Relaxed structures: Fm-3m KBr(100) on P-4m2 CdZnTe2(001) [zincblende (100)]

2 cells of KBr(100) on 2 of CdZnTe2(001), with [010] along [110]; the film is strained by −4.3% and −4.3% in the plane and +0.5% along its normal. The learned potential PET-MAD placed the film on the substrate, for up to three pairs of terminations. DFT then relaxed up to 6 Å on each side of the interface, with the rest of the substrate held and the rest of the film rigid, and the same atoms of each slab alone.

The interface (12 Br, 8 Cd, 12 K, 16 Te and 8 Zn atoms), relaxed in r2SCAN+rVV10:
56
Lattice="4.4305 4.4305 0 -4.4305 4.4305 0 0 0 56" pbc="T T F"
Zn 2.218 2.222 6.762
Te -2.206 4.206 6.763
Te 2.222 4.668 6.767
Cd -4.42 4.427 8.545
Cd 0.008 4.429 8.548
Te 0.008 2.212 10.289
Te -0.007 6.645 10.29
Zn -2.215 2.215 11.739
Zn 2.215 2.215 11.739
Te -2.215 4.431 13.202
Te 2.215 4.431 13.202
Cd 0 0 14.93
Cd 0 4.431 14.93
Te 0 2.215 16.657
Te 0 6.646 16.657
Zn -2.215 2.215 18.12
Zn 2.215 2.215 18.12
Te -2.215 4.431 19.583
Te 2.215 4.431 19.583
Cd 0 0 21.31
Cd 0 4.431 21.31
Te 0 2.215 23.038
Te 0 6.646 23.038
Zn -2.215 2.215 24.501
Zn 2.215 2.215 24.501
Te -2.22 4.423 25.956
Te 2.209 4.435 25.956
Cd -0.007 4.419 27.679
Cd -0.005 8.852 27.675
Te 0.199 2.205 29.444
Te -0.233 6.639 29.439
Zn 2.198 6.625 30.022
K -0.033 4.384 32.611
K -0.029 8.805 32.645
Br 2.19 6.591 32.672
Br -2.25 6.595 33.019
Br -0.057 4.375 36.018
Br -0.05 8.801 36.027
K 2.164 6.585 36.07
K 2.159 2.161 36.152
Br 2.15 2.156 39.368
K -0.066 4.372 39.368
K 4.365 4.372 39.368
Br 2.15 6.587 39.368
K 2.15 2.156 42.656
Br -0.066 4.372 42.656
Br 4.365 4.372 42.656
K 2.15 6.587 42.656
Br 2.156 2.162 45.943
Br 2.156 6.592 45.943
K -0.058 4.377 45.952
K 4.373 4.377 45.952
K 2.151 2.158 49.226
Br -0.065 4.375 49.25
Br 4.366 4.375 49.25
K 2.151 6.589 49.226

The strained slab of Fm-3m KBr(100) alone (12 Br and 12 K atoms), relaxed in r2SCAN+rVV10:
24
Lattice="4.4305 4.4305 0 -4.4305 4.4305 0 0 0 30.24" pbc="T T F"
Br 2.137 2.153 6.891
K -0.078 4.368 6.891
K 4.353 4.368 6.891
Br 2.137 6.584 6.891
K 2.137 2.153 10.179
Br -0.078 4.368 10.179
Br 4.353 4.368 10.179
K 2.137 6.584 10.179
Br 2.137 2.153 13.467
K -0.078 4.368 13.467
K 4.353 4.368 13.467
Br 2.137 6.584 13.467
K 2.137 2.153 16.755
Br -0.078 4.368 16.755
Br 4.353 4.368 16.755
K 2.137 6.584 16.755
Br 2.144 2.159 20.042
Br 2.144 6.589 20.042
K -0.07 4.374 20.051
K 4.36 4.374 20.051
K 2.139 2.155 23.325
Br -0.077 4.371 23.349
Br 4.353 4.371 23.349
K 2.139 6.586 23.325
